Relaxed surfaces of BaTiO3 (Amm2)

Miller indices refer to the conventional cell with roughly a = 4.0 Å, b = 5.7 Å, c = 5.8 Å. A slab's termination, or an adsorbate's site, needn't be the most stable one. Unless it was free, the lattice is the bulk crystal's, which may come from another functional.

A (010) slab (5 Ba, 15 O and 5 Ti atoms), relaxed in r2SCAN:
25
Lattice="3.9632 0 0 0 5.7488 0 0 0 30.0108" pbc="T T F"
O 1.982 4.323 8.144
Ba 0 5.73 9.204
O 0 2.686 9.289
Ti 1.982 3.092 9.364
O 1.982 1.248 10.673
O 1.982 4.195 10.797
Ti 1.982 0.09 12.119
O 0 5.652 12.125
Ba 0 2.854 12.175
O 1.982 1.33 13.51
O 1.982 4.199 13.628
Ba 0 0.007 15.005
O 0 2.768 15.005
Ti 1.982 2.975 15.005
O 1.982 4.199 16.383
O 1.982 1.33 16.501
Ba 0 2.854 17.836
Ti 1.982 0.09 17.892
O 0 5.652 17.886
O 1.982 4.195 19.214
O 1.982 1.248 19.338
Ti 1.982 3.092 20.647
O 0 2.686 20.722
Ba 0 5.73 20.807
O 1.982 4.323 21.867

A (100) slab (4 Ba, 12 O and 4 Ti atoms), relaxed in r2SCAN with the first 10 atoms held:
20
Lattice="4.0535 0 0 -0.023 4.0534 0 0 0 29.6712" pbc="T T F"
O 1.948 2.094 11.863
Ba -0.016 4.047 11.863
O 1.975 0.108 13.845
Ti 2.085 1.957 13.845
O 3.934 2.078 13.845
O 1.948 2.094 15.826
Ba -0.016 4.047 15.826
O 1.975 0.108 17.808
Ti 2.085 1.957 17.808
O 3.934 2.078 17.808
O 1.944 2.098 7.938
Ba -0.011 4.041 7.989
O 1.979 0.087 9.839
Ti 2.066 1.976 9.826
O 3.955 2.074 9.839
O 1.945 2.096 19.803
Ba 4.05 0.003 19.89
Ti 2.084 1.959 21.669
O 1.931 0.166 21.784
O 3.876 2.122 21.784

A (011) slab (16 Ba, 48 O and 16 Ti atoms), relaxed in r2SCAN with the first 32 atoms held:
80
Lattice="7.9264 0 0 0 8.107 0 0 0 32.0138" pbc="T T F"
O 0 1.994 13.907
O 3.963 1.994 13.907
O 1.982 3.979 13.922
O 5.945 3.979 13.922
O 0 6.047 13.907
O 3.963 6.047 13.907
O 1.982 8.033 13.922
O 5.945 8.033 13.922
Ti 1.982 2.131 14.043
Ti 5.945 2.131 14.043
Ti 1.982 6.185 14.043
Ti 5.945 6.185 14.043
O 1.982 2.021 15.892
O 5.945 2.021 15.892
O 1.982 6.074 15.892
O 5.945 6.074 15.892
Ba 0 0.053 16.007
Ba 3.963 0.053 16.007
Ba 0 4.106 16.007
Ba 3.963 4.106 16.007
O 0 2.017 17.96
O 3.963 2.017 17.96
O 1.982 4.002 17.975
O 5.945 4.002 17.975
O 0 6.07 17.96
O 3.963 6.07 17.96
O 1.982 8.056 17.975
O 5.945 8.056 17.975
Ti 1.982 2.154 18.097
Ti 5.945 2.154 18.097
Ti 1.982 6.208 18.097
Ti 5.945 6.208 18.097
Ba 0 7.991 8.113
O 0 1.882 9.591
O 0 5.99 9.603
O 1.968 7.893 9.623
O 5.959 7.893 9.623
O 3.963 1.96 9.785
O 1.974 3.959 9.863
O 5.952 3.959 9.863
O 3.963 5.938 9.86
Ti 2.037 2.166 9.99
Ti 5.89 2.166 9.99
Ti 2.039 6.053 10.014
Ti 5.888 6.053 10.014
O 1.958 1.976 11.758
O 5.968 1.976 11.758
O 1.949 6.076 11.789
O 5.978 6.076 11.789
Ba 3.963 0.021 11.924
Ba 0 0.016 11.983
Ba 0 4.072 11.963
Ba 3.963 4.075 12.01
O 1.974 2.04 19.893
O 5.952 2.04 19.893
O 1.974 6.113 19.901
O 5.953 6.113 19.901
Ba 3.963 0.075 20.117
Ba 0 4.119 20.126
Ba 3.963 4.12 20.149
Ba 0 0.081 20.171
O 2.038 0.023 22.094
O 5.889 0.023 22.094
O 3.963 2.045 22.072
O 0 2.11 22.082
O 1.976 4.045 22.086
O 5.95 4.045 22.086
O 0 6.063 22.065
O 3.963 6.117 22.053
Ti 1.948 2.098 22.312
Ti 5.978 2.098 22.312
Ti 1.949 6.246 22.287
Ti 5.977 6.246 22.287
Ba 3.963 4.142 23.984
O 2.071 6.05 24.045
O 5.856 6.05 24.045
Ba 3.963 0.093 24.082
O 2.081 2.175 24.075
O 5.845 2.175 24.075
Ba 0 4.153 24.054

A (111) slab (18 Ba, 54 O and 18 Ti atoms), relaxed in r2SCAN with the first 45 atoms held:
90
Lattice="6.9825 0 0 -0.117 9.873 0 0 0 32.8315" pbc="T T F"
Ba 6.975 0.003 12.231
O 2.401 1.579 12.19
Ba 4.608 3.294 12.231
O 0.035 4.87 12.19
Ba 2.242 6.585 12.231
O 4.651 8.161 12.19
Ti 3.41 0.028 12.275
Ti 1.043 3.319 12.275
Ti 5.659 6.61 12.275
O 4.694 0.782 13.596
O 0.035 2.457 13.568
O 2.328 4.073 13.596
O 4.651 5.748 13.568
O -0.039 7.364 13.596
O 2.284 9.039 13.568
O 4.651 3.197 15.024
O 2.284 6.487 15.024
O -0.082 9.778 15.024
Ba 2.242 1.62 15.065
Ti 5.659 1.645 15.109
Ti 3.293 4.936 15.109
Ba 6.858 4.911 15.065
Ti 0.926 8.227 15.109
Ba 4.491 8.202 15.065
O 4.651 0.784 16.401
O 6.944 2.4 16.43
O 2.284 4.075 16.401
O 4.577 5.691 16.43
O -0.082 7.366 16.401
O 2.211 8.982 16.43
O 2.284 1.523 17.858
Ba 4.491 3.238 17.898
Ti 0.926 3.263 17.943
O 6.9 4.814 17.858
Ba 2.125 6.529 17.898
Ti 5.542 6.554 17.943
O 4.534 8.105 17.858
Ti 3.176 9.845 17.943
Ba 6.741 9.82 17.898
O 6.9 2.401 19.235
O 4.534 5.692 19.235
O 2.167 8.983 19.235
O 4.577 0.726 19.264
O 2.211 4.017 19.264
O 6.827 7.308 19.264
O 2.038 9.105 8.005
O 2.256 4.065 8.173
O 6.415 0.758 8.446
Ba 2.125 1.58 9.044
O 4.76 3.402 9.107
O 2.593 6.536 9.243
Ba 4.745 8.371 9.261
Ti 3.32 4.73 9.402
Ba 0.025 4.979 9.386
Ti 1.615 8.089 9.351
Ti 5.685 1.841 9.575
O -0.008 7.569 10.07
O 4.645 0.788 10.621
O 0.084 2.467 10.632
O 4.82 5.795 10.656
O 2.323 9.034 10.745
O 2.376 4.108 10.805
O 4.548 3.17 20.637
Ba 2.187 1.509 20.728
Ba 6.808 4.94 20.714
O 2.23 6.439 20.693
O 6.742 9.769 20.679
Ti 5.535 1.573 20.824
Ti 3.321 4.965 20.839
Ba 4.379 8.203 20.836
Ti 0.823 8.231 20.965
O 4.505 0.816 22.046
O 4.57 5.59 22.026
O 6.793 2.4 22.123
O 6.773 7.286 22.127
O 1.998 9.004 22.1
O 2.215 4.088 22.169
Ti 1.107 3.062 23.241
O 4.266 8.187 23.498
O 2.135 1.624 23.689
Ti 5.227 6.654 23.769
Ba 4.616 3.19 23.89
Ti 3.179 9.821 23.925
Ba 1.86 6.545 24.188
Ba 6.673 9.654 24.151
O 0.248 4.094 24.334
O 4.19 5.565 24.712
O 4.549 0.807 24.852
O 6.499 7.189 24.855
O 2.06 9.017 24.986
